Relaxed crystal structures

TiOBr (Pmmn), relaxed in r2SCAN+U+rVV10:
{"group": "Pmmn", "origin": 2, "cell": {"a": 3.522, "b": 3.777, "c": 8.505}, "sites": [["Ti", "2a", 0.25, 0.25, 0.1107], ["O", "2b", 0.25, 0.75, 0.0495], ["Br", "2b", 0.25, 0.75, 0.6706]]}

Ti2O3 (C2/c), relaxed in r2SCAN+U+rVV10:
{"group": "C2/c", "cell": {"a": 9.015, "b": 5.195, "c": 5.478, "beta": 124.11}, "sites": [["Ti", "8f", 0.1003, 0.2476, 0.0475], ["O", "4e", 0, 0.0565, 0.25], ["O", "8f", 0.1542, 0.4078, 0.7491]]}

TiOI (Pmmn), relaxed in r2SCAN+U+rVV10:
{"group": "Pmmn", "origin": 2, "cell": {"a": 3.717, "b": 3.813, "c": 9.161}, "sites": [["Ti", "2a", 0.25, 0.25, 0.0971], ["O", "2b", 0.25, 0.75, 0.0431], ["I", "2b", 0.25, 0.75, 0.6776]]}

CrTi2O6 (C2/m), relaxed in r2SCAN+U+rVV10:
{"group": "C2/m", "cell": {"a": 13.977, "b": 2.961, "c": 4.583, "beta": 94.47}, "sites": [["Cr", "2a", 0, 0, 0], ["Ti", "4i", 0.1571, 0.5, 0.5444], ["O", "4i", 0.0937, 0, 0.3103], ["O", "4i", 0.2713, 0.5, 0.2882], ["O", "4i", 0.0635, 0.5, 0.8224]]}

TiO2 (C2/m), no spin, relaxed in r2SCAN+U+rVV10:
{"group": "C2/m", "cell": {"a": 14.185, "b": 2.972, "c": 4.662, "beta": 91.5}, "sites": [["Ti", "2a", 0, 0, 0], ["Ti", "4i", 0.1584, 0.5, 0.5155], ["O", "4i", 0.0988, 0, 0.3029], ["O", "4i", 0.2755, 0.5, 0.2972], ["O", "4i", 0.0626, 0.5, 0.8097]]}

CaTi2O4 (Cmcm), relaxed in r2SCAN+U+rVV10:
{"group": "Cmcm", "cell": {"a": 3.085, "b": 9.996, "c": 9.961}, "sites": [["Ca", "4c", 0, 0.3856, 0.25], ["Ti", "8f", 0, 0.1319, 0.0679], ["O", "4c", 0, 0.059, 0.25], ["O", "8f", 0, 0.2278, 0.6075], ["O", "4b", 0, 0.5, 0]]}

Ti2O3 (Immm), relaxed in r2SCAN+U+rVV10:
{"group": "Immm", "cell": {"a": 3.055, "b": 3.829, "c": 9.565}, "sites": [["Ti", "4j", 0.5, 0, 0.1469], ["O", "2a", 0, 0, 0], ["O", "4i", 0, 0, 0.3048]]}

Ti2VO6 (C2/m), relaxed in r2SCAN+U+rVV10:
{"group": "C2/m", "cell": {"a": 14.019, "b": 2.97, "c": 4.62, "beta": 94.97}, "sites": [["V", "2a", 0, 0, 0], ["Ti", "4i", 0.1574, 0.5, 0.5475], ["O", "4i", 0.0935, 0, 0.3114], ["O", "4i", 0.2708, 0.5, 0.2896], ["O", "4i", 0.0652, 0.5, 0.8215]]}

MgTi2O4 (I41/a), relaxed in r2SCAN+U+rVV10:
{"group": "I4_1/a", "origin": 2, "cell": {"a": 6.026, "c": 8.596}, "sites": [["Mg", "4a", 0, 0.25, 0.125], ["Ti", "8d", 0, 0, 0.5], ["O", "16f", 0.0114, 0.0209, 0.7444]]}

Ti2O3 (R-3c), relaxed in HSE06+D3:
{"group": "R-3c", "cell": {"a": 5.111, "c": 13.304}, "sites": [["Ti", "12c", 0, 0, 0.3409], ["O", "18e", 0.3169, 0, 0.25]]}
